Relaxed surfaces of SrAl2As2O7 (R32)

Miller indices refer to the conventional cell with roughly a = 5.2 Å, c = 23.5 Å. A slab's termination, or an adsorbate's site, needn't be the most stable one. Unless it was free, the lattice is the bulk crystal's, which may come from another functional.

A (10-11) slab (12 Al, 12 As, 42 O and 6 Sr atoms), relaxed in r2SCAN with the first 26 atoms held:
72
Lattice="8.429 0 0 3.2082 9.8932 0 0 0 28.6715" pbc="T T F"
Sr 1.604 2.213 12.124
Sr 3.208 7.16 12.124
O 9.194 4.667 12.364
O 10.798 9.614 12.364
As 4.989 3.849 13.134
As 6.593 8.795 13.134
O 3.054 0.602 13.568
O 4.658 5.549 13.568
Al 7.401 0.333 14.019
Al 9.005 5.28 14.019
O 8.583 1.643 14.211
O 10.187 6.589 14.211
O 5.819 0.847 14.336
O 7.423 5.793 14.336
O 4.048 3.113 14.461
O 5.652 8.06 14.461
Al 4.236 1.36 14.653
Al 5.84 6.306 14.653
O 9.517 3.973 15.104
O 11.121 8.919 15.104
As 8.252 2.791 15.537
As 9.856 7.737 15.537
O 3.724 0.974 16.307
O 5.328 5.921 16.307
Sr 3.208 4.426 16.548
Sr 4.812 9.373 16.548
Sr 11.377 9.73 8.312
As 1.955 2.022 8.402
O 8.57 2.286 8.422
As 3.448 6.527 8.522
O 10.286 7.404 8.499
O 4.308 7.923 9.25
O 1.918 0.475 9.34
O 7.294 8.23 9.403
O 5.658 3.34 9.52
Al 7.401 3.122 9.606
O 2.607 2.953 9.699
Al 8.975 7.942 9.651
O 8.283 4.6 9.884
Al 5.749 8.76 9.927
O 9.737 9.547 9.938
O 3.596 5.557 9.975
Al 4.103 3.837 10.127
O 7.684 1.896 10.899
O 9.274 6.888 11.015
As 8.073 5.588 11.3
As 6.449 0.71 11.365
O 5.448 8.696 11.722
O 3.798 3.617 11.871
O 2.287 6.851 16.777
O 9.082 2.04 16.972
As 5.245 1.185 17.286
As 6.767 5.956 17.381
O 6.656 7.726 17.606
O 4.767 2.787 17.915
Al 10.633 7.175 18.524
O 4.696 0.244 18.671
O 3.618 8.282 18.663
Al 8.833 2.291 18.772
O 5.96 5.368 18.809
O 2.859 5.581 18.95
Al 7.552 8.408 18.947
Al 5.747 3.676 19.159
O 9.095 7.64 19.162
O 7.249 2.79 19.256
O 1.118 0.751 19.414
O 1.838 3.233 19.373
O 6.127 8.81 20.054
As 4.322 8.982 20.112
Sr 3.355 1.442 20.17
As 2.709 4.52 20.302
O 4.341 3.693 20.354

A (0001) slab (8 Al, 8 As, 28 O and 4 Sr atoms), relaxed in r2SCAN:
48
Lattice="5.2002 0 0 0 9.007 0 0 0 31.1524" pbc="T T F"
Sr 4.98 8.796 8.478
O 3.814 6.449 9.036
O 0.387 4.145 9.147
O 3.812 2.124 9.199
O 1.204 6.929 9.164
O 1.051 1.577 9.392
Al 0.042 5.721 9.772
O 2.995 8.707 9.761
As 5.157 2.793 10.141
Al 2.584 1.351 10.174
As 2.635 7.036 10.206
O 5.166 5.841 11.482
O 2.553 1.664 11.825
As 5.169 0.038 13.093
As 2.633 4.413 13.117
Al 0.017 5.964 13.177
Al 2.559 1.487 13.506
O 0.551 7.531 13.815
O 3.645 5.636 13.942
O 3.646 0.181 14.014
O 1.111 4.803 13.962
O 0.931 1.137 14.116
O 3.071 3.04 14.194
Sr 2.589 7.38 15.508
Sr 5.189 3.128 15.644
O 3.532 0.364 17.036
O 0.471 7.468 16.958
O 1.046 1.32 17.139
O 1.045 4.872 17.21
O 3.711 5.705 17.19
O 3.151 2.977 17.338
Al 5.159 0.015 17.646
Al 2.617 4.544 17.976
As 0.033 6.095 18.035
As 2.569 1.463 18.06
O 5.153 8.844 19.327
O 2.566 4.667 19.671
As 0.035 3.472 20.947
Al 5.184 0.15 20.978
As 2.557 7.715 21.012
O 0.395 1.801 21.391
Al 2.642 4.787 21.38
O 3.651 8.931 21.761
O 3.804 3.579 21.988
O 2.988 6.363 22.006
O 1.212 8.384 21.954
O 1.214 4.059 22.116
Sr 2.38 1.712 22.675

A (10-11) slab (6 Al, 6 As, 21 O and 3 Sr atoms), relaxed in r2SCAN with the first 14 atoms held:
36
Lattice="5.2002 0 0 -2.6001 8.018 0 0 0 28.4311" pbc="T T F"
O 0.525 2.399 11.883
Sr 2.6 0.843 12.124
O -2.075 7.306 12.364
As 0 3.559 13.134
O 3.685 2.72 13.568
Al 2.6 6.937 14.019
O 0.99 7.658 14.211
O 2.6 5.274 14.336
O 0.99 2.89 14.461
Al 2.6 3.61 14.653
O -1.515 7.828 15.104
As 0 6.989 15.537
O 3.125 3.242 16.307
Sr 0 1.686 16.548
O 0.315 7.015 8.004
Sr 2.497 7.822 8.234
As 2.721 2.432 8.561
O 1.226 1.774 9.212
Al 0.025 6.114 9.445
O 0.232 4.407 9.628
O 3.776 1.999 9.905
O -1.646 6.525 9.896
Al 0.152 2.822 10.201
O 1.096 6.912 10.683
As 2.541 6.029 11.261
O 3.174 0.043 16.797
As 2.556 4.6 17.353
O 0.937 3.972 17.609
Al 0.251 7.916 18.589
O 1.34 0.853 18.665
O 3.454 4.252 18.764
Al -0.019 4.572 19.027
O 4.04 1.087 19.126
O 0.274 6.274 19.118
As 0.307 1.406 20.017
O 0.379 3.136 20.021

A (10-14) slab (6 Al, 6 As, 21 O and 3 Sr atoms), relaxed in r2SCAN:
36
Lattice="5.2002 0 0 0 9.904 0 0 0 24.9159" pbc="T T F"
O 3.525 5.966 7.784
O 3.197 0.069 8.121
Al 5.057 5.34 8.176
O 1.008 6.603 8.406
As 2.67 1.636 8.485
O 0.18 3.822 8.727
Sr 5.158 8.972 9.001
As 2.503 6.017 9.232
O 1.114 1.224 9.362
O 3.082 7.571 9.824
Al 0.052 2.526 9.858
O 3.61 1.933 10.048
O 0.972 8.703 11.352
O 0.555 3.019 11.498
Al 2.597 8.025 11.463
O 3.698 9.297 12.01
As 5.185 4.587 12.087
Sr 2.633 1.713 12.458
O 2.638 6.665 12.458
As 5.185 8.743 12.829
O 3.698 4.033 12.906
O 0.555 0.407 13.418
Al 2.597 5.305 13.453
O 0.972 4.627 13.564
O 3.61 1.493 14.868
Al 0.052 0.9 15.058
O 3.082 5.759 15.092
O 1.114 2.202 15.554
As 2.503 7.313 15.683
Sr 5.158 4.358 15.914
O 0.18 9.508 16.189
As 2.67 1.79 16.431
O 1.008 6.727 16.51
Al 5.057 7.99 16.74
O 3.197 3.357 16.795
O 3.525 7.363 17.132
